Relaxed structures: Fm-3m Au(111) on I41md NbP(101)

8 cells of Au(111) on 3 of NbP(101), with [21-3] along [1-3-1]; the film is strained by +2.1% and −0.7% in the plane and −1.1% along its normal. The learned potential PET-MAD placed the film on the substrate, for up to three pairs of terminations. DFT then relaxed up to 6 Å on each side of the interface, with the rest of the substrate held and the rest of the film rigid, and the same atoms of each slab alone.

The interface (Au40Nb24P24), relaxed in r2SCAN+rVV10:
88
Lattice="-5.0015 -5.9381 0 5.0015 -5.9381 0 0 0 38.4" pbc="T T F"
P -3.346 -4.17 7.519
P -0.012 -4.17 7.519
P 3.323 -4.17 7.519
Nb -3.331 -6.245 8.723
Nb 0.003 -6.245 8.723
Nb 3.337 -6.245 8.723
Nb 0 -9.576 9.368
Nb -1.667 -3.638 9.368
Nb 1.667 -3.638 9.368
P -1.666 -7.706 9.872
P 1.669 -7.706 9.872
P 0.001 -1.768 9.872
P -3.335 -4.957 10.756
P -0.001 -4.957 10.756
P 3.333 -4.957 10.756
Nb -3.333 -7.276 11.786
Nb 0.001 -7.276 11.786
Nb 3.336 -7.276 11.786
Nb 0.002 -10.465 12.598
Nb -1.665 -4.527 12.598
Nb 1.669 -4.527 12.598
P -1.667 -8.643 13.122
P 1.667 -8.643 13.122
P 0 -2.705 13.122
P -3.334 -5.908 13.922
P 0 -5.908 13.922
P 3.334 -5.908 13.922
Nb 0.006 -8.198 14.993
Nb -1.665 -2.264 14.998
Nb 1.667 -2.258 14.998
Nb 0.013 -11.417 15.799
Nb -1.664 -5.472 15.797
Nb 1.66 -5.474 15.798
P -1.662 -9.584 16.268
P 1.684 -9.575 16.319
P -0.011 -3.634 16.322
P 3.337 -6.855 17.127
P -0.013 -6.839 17.143
P -3.309 -6.833 17.157
Nb 0.003 -9.146 18.106
Nb 1.681 -3.207 18.107
Nb -1.667 -3.188 18.211
Nb 1.664 -6.428 18.931
Nb -0.004 -0.497 18.938
Nb -1.646 -6.382 18.992
P 3.34 -4.623 19.255
P -3.378 -4.593 19.427
P 0.055 -4.579 19.409
Au 0.593 -8.352 20.785
Au 0.875 -2.518 20.798
Au 3.275 -7.384 21.087
Au -1.754 -4.274 21.358
Au 3.284 -4.09 21.542
Au -1.804 -7.162 21.6
Au -4.338 -5.656 21.58
Au 0.844 -5.612 21.566
Au 2.403 -8.573 23.564
Au -0.095 -4.097 23.718
Au -0.089 -1.261 23.713
Au -0.028 -10.004 23.789
Au -2.616 -8.646 23.808
Au -0.035 -7.11 23.796
Au 2.496 -5.675 23.783
Au -2.569 -5.586 23.82
Au -0.871 -8.594 26.073
Au -3.372 -7.11 26.073
Au 1.63 -7.11 26.073
Au -0.871 -5.625 26.073
Au 4.13 -5.625 26.073
Au -3.372 -4.141 26.073
Au 1.63 -4.141 26.073
Au -0.871 -2.656 26.073
Au 0.807 -8.599 28.416
Au -1.694 -7.114 28.416
Au 3.308 -7.114 28.416
Au -4.195 -5.63 28.416
Au 0.807 -5.63 28.416
Au -1.694 -4.145 28.416
Au 3.308 -4.145 28.416
Au 0.807 -2.661 28.416
Au -0.018 -10.083 30.814
Au -2.519 -8.598 30.814
Au 2.482 -8.598 30.814
Au -0.018 -7.114 30.814
Au -2.519 -5.629 30.814
Au 2.482 -5.629 30.814
Au -0.018 -4.144 30.814
Au -0.018 -1.175 30.814

The strained slab of Fm-3m Au(111) alone (Au40), relaxed in r2SCAN+rVV10:
40
Lattice="-5.0015 -5.9381 0 5.0015 -5.9381 0 0 0 23.04" pbc="T T F"
Au 0.742 -8.534 6.83
Au -1.76 -7.048 6.831
Au 3.241 -7.048 6.829
Au -4.26 -5.564 6.829
Au 0.741 -5.563 6.83
Au -1.76 -4.079 6.828
Au 3.242 -4.079 6.83
Au 0.74 -2.595 6.83
Au -0.065 -10.02 9.206
Au -2.566 -8.536 9.205
Au 2.437 -8.536 9.205
Au -0.064 -7.052 9.205
Au -2.565 -5.565 9.206
Au 2.436 -5.568 9.206
Au -0.064 -4.082 9.206
Au -0.064 -1.112 9.205
Au -0.863 -8.537 11.526
Au -3.364 -7.053 11.526
Au 1.637 -7.053 11.526
Au -0.863 -5.568 11.526
Au 4.138 -5.568 11.526
Au -3.364 -4.084 11.526
Au 1.637 -4.084 11.526
Au -0.863 -2.599 11.526
Au 0.814 -8.542 13.87
Au -1.686 -7.058 13.87
Au 3.315 -7.058 13.87
Au -4.187 -5.573 13.87
Au 0.814 -5.573 13.87
Au -1.686 -4.088 13.87
Au 3.315 -4.088 13.87
Au 0.814 -2.604 13.87
Au -0.011 -10.026 16.267
Au -2.511 -8.541 16.267
Au 2.49 -8.541 16.267
Au -0.011 -7.057 16.267
Au -2.511 -5.572 16.267
Au 2.49 -5.572 16.267
Au -0.011 -4.088 16.267
Au -0.011 -1.119 16.267

The interface (Au40Nb24P24), relaxed in r2SCAN+rVV10:
88
Lattice="-5.0015 -5.9381 0 5.0015 -5.9381 0 0 0 35.84" pbc="T T F"
Nb -3.335 -6.092 6.532
Nb 0 -6.092 6.532
Nb 3.334 -6.092 6.532
Nb 0.003 -9.603 7.221
Nb -1.664 -3.665 7.221
Nb 1.67 -3.665 7.221
P -1.666 -7.694 7.487
P 1.668 -7.694 7.487
P 0.001 -1.756 7.487
P -3.333 -4.901 8.579
P 0.001 -4.901 8.579
P 3.335 -4.901 8.579
Nb -3.333 -7.252 9.482
Nb 0.001 -7.252 9.482
Nb 3.336 -7.252 9.482
Nb 0.002 -10.429 10.38
Nb -1.665 -4.49 10.38
Nb 1.669 -4.49 10.38
P -1.668 -8.581 10.856
P 1.667 -8.581 10.856
P 0 -2.643 10.856
P -3.334 -5.908 11.667
P 0 -5.908 11.667
P 3.334 -5.908 11.667
Nb 0 -8.206 12.732
Nb -1.667 -2.268 12.732
Nb 1.667 -2.268 12.732
Nb -1.672 -5.494 13.549
Nb 1.669 -5.494 13.549
Nb -0.003 -11.424 13.552
P -1.681 -9.595 14.027
P 1.678 -9.596 14.027
P -0.002 -3.663 14.046
P -3.357 -6.851 14.902
P 0 -6.861 14.872
P 3.348 -6.849 14.904
Nb -0.004 -9.184 15.873
Nb -1.678 -3.22 15.911
Nb 1.673 -3.227 15.911
Nb -1.676 -6.398 16.759
Nb 1.666 -6.404 16.767
Nb -0.008 -0.501 16.84
P -0.006 -4.565 17.2
P 3.364 -4.552 17.308
P -3.367 -4.543 17.285
P -0.016 -7.87 17.853
P -3.271 -7.888 18.012
P 3.249 -7.904 18.049
Au -0.044 -4.973 19.61
Au -2.603 -3.771 19.605
Au 2.486 -3.702 19.642
Au -0.09 -11.051 19.745
Au -0.001 -1.991 19.828
Au -2.411 -6.542 19.894
Au 2.322 -6.522 19.882
Au -0.02 -8.166 20.119
Au -0.876 -3.598 22.043
Au -3.366 -5.088 22.137
Au 1.602 -5.057 22.124
Au 1.672 -2.156 22.126
Au -0.883 -9.609 22.228
Au 1.701 -8.091 22.231
Au 4.15 -6.572 22.17
Au -0.832 -6.505 22.208
Au 0.849 -9.55 24.476
Au -1.652 -8.066 24.476
Au -4.152 -6.581 24.476
Au 0.849 -6.581 24.476
Au -1.652 -5.097 24.476
Au 3.35 -5.097 24.476
Au 0.849 -3.612 24.476
Au -1.652 -2.127 24.476
Au 0.026 -11.039 26.82
Au 0.026 -8.07 26.82
Au -2.475 -6.586 26.82
Au 2.527 -6.586 26.82
Au 0.026 -5.101 26.82
Au -2.475 -3.617 26.82
Au 2.527 -3.617 26.82
Au 0.026 -2.132 26.82
Au -0.799 -9.554 29.217
Au 1.702 -8.069 29.217
Au -0.799 -6.585 29.217
Au 4.202 -6.585 29.217
Au -3.3 -5.101 29.217
Au 1.702 -5.101 29.217
Au -0.799 -3.616 29.217
Au 1.702 -2.131 29.217
